Relaxed surfaces of In3Zr6Ru4 (I4/mmm)

Miller indices refer to the conventional cell with roughly a = 3.2 Å, c = 47.3 Å. A slab's termination, or an adsorbate's site, needn't be the most stable one. Unless it was free, the lattice is the bulk crystal's, which may come from another functional.

A (001) slab (3 In, 4 Ru and 6 Zr atoms), relaxed in r2SCAN:
13
Lattice="3.2172 0 0 0 3.2172 0 0 0 36.9878" pbc="T T F"
In 0 0 7.66
Zr 1.609 1.609 9.683
Ru 0 0 11.331
Zr 1.609 1.609 12.975
Ru 0 0 14.608
Zr 1.609 1.609 16.27
In 0 0 18.494
Zr 1.609 1.609 20.717
Ru 0 0 22.379
Zr 1.609 1.609 24.012
Ru 0 0 25.657
Zr 1.609 1.609 27.305
In 0 0 29.327

A (001) slab with H added as an adsorbate (1 H, 12 In, 16 Ru and 24 Zr atoms), relaxed in r2SCAN with the first 44 atoms held:
53
Lattice="6.4345 0 0 0 6.4345 0 0 0 36.9878" pbc="T T F"
In 0 0 6.41
In 3.217 0 6.41
In 0 3.217 6.41
In 3.217 3.217 6.41
Zr 1.609 1.609 8.433
Zr 4.826 1.609 8.433
Zr 1.609 4.826 8.433
Zr 4.826 4.826 8.433
Ru 0 0 10.081
Ru 3.217 0 10.081
Ru 0 3.217 10.081
Ru 3.217 3.217 10.081
Zr 1.609 1.609 11.725
Zr 4.826 1.609 11.725
Zr 1.609 4.826 11.725
Zr 4.826 4.826 11.725
Ru 0 0 13.358
Ru 3.217 0 13.358
Ru 0 3.217 13.358
Ru 3.217 3.217 13.358
Zr 1.609 1.609 15.02
Zr 4.826 1.609 15.02
Zr 1.609 4.826 15.02
Zr 4.826 4.826 15.02
In 0 0 17.244
In 3.217 0 17.244
In 0 3.217 17.244
In 3.217 3.217 17.244
Zr 1.609 1.609 19.467
Zr 4.826 1.609 19.467
Zr 1.609 4.826 19.467
Zr 4.826 4.826 19.467
Ru 0 0 21.129
Ru 3.217 0 21.129
Ru 0 3.217 21.129
Ru 3.217 3.217 21.129
Zr 1.609 1.609 22.762
Zr 4.826 1.609 22.762
Zr 1.609 4.826 22.762
Zr 4.826 4.826 22.762
Ru 0 0 24.407
Ru 3.217 0 24.407
Ru 0 3.217 24.407
Ru 3.217 3.217 24.407
Zr 1.578 1.578 26.067
Zr 4.856 1.579 26.067
Zr 1.579 4.856 26.067
Zr 4.856 4.856 26.067
In 3.217 3.217 28.015
In 3.217 0 28.052
In 0 3.217 28.052
In 0 0 28.382
H 6.432 6.432 30.124

A (001) slab with H added as an adsorbate (1 H, 12 In, 16 Ru and 24 Zr atoms), relaxed in r2SCAN with the first 44 atoms held:
53
Lattice="6.4345 0 0 0 6.4345 0 0 0 36.9878" pbc="T T F"
In 0 0 6.41
In 3.217 0 6.41
In 0 3.217 6.41
In 3.217 3.217 6.41
Zr 1.609 1.609 8.433
Zr 4.826 1.609 8.433
Zr 1.609 4.826 8.433
Zr 4.826 4.826 8.433
Ru 0 0 10.081
Ru 3.217 0 10.081
Ru 0 3.217 10.081
Ru 3.217 3.217 10.081
Zr 1.609 1.609 11.725
Zr 4.826 1.609 11.725
Zr 1.609 4.826 11.725
Zr 4.826 4.826 11.725
Ru 0 0 13.358
Ru 3.217 0 13.358
Ru 0 3.217 13.358
Ru 3.217 3.217 13.358
Zr 1.609 1.609 15.02
Zr 4.826 1.609 15.02
Zr 1.609 4.826 15.02
Zr 4.826 4.826 15.02
In 0 0 17.244
In 3.217 0 17.244
In 0 3.217 17.244
In 3.217 3.217 17.244
Zr 1.609 1.609 19.467
Zr 4.826 1.609 19.467
Zr 1.609 4.826 19.467
Zr 4.826 4.826 19.467
Ru 0 0 21.129
Ru 3.217 0 21.129
Ru 0 3.217 21.129
Ru 3.217 3.217 21.129
Zr 1.609 1.609 22.762
Zr 4.826 1.609 22.762
Zr 1.609 4.826 22.762
Zr 4.826 4.826 22.762
Ru 0 0 24.407
Ru 3.217 0 24.407
Ru 0 3.217 24.407
Ru 3.217 3.217 24.407
Zr 1.609 1.58 26.01
Zr 1.609 4.854 26.01
Zr 4.826 1.564 26.125
Zr 4.826 4.87 26.125
In 0.031 3.217 28.04
In 3.186 3.217 28.04
In 0.08 0 28.286
In 3.137 0 28.286
H 1.609 0 29.619
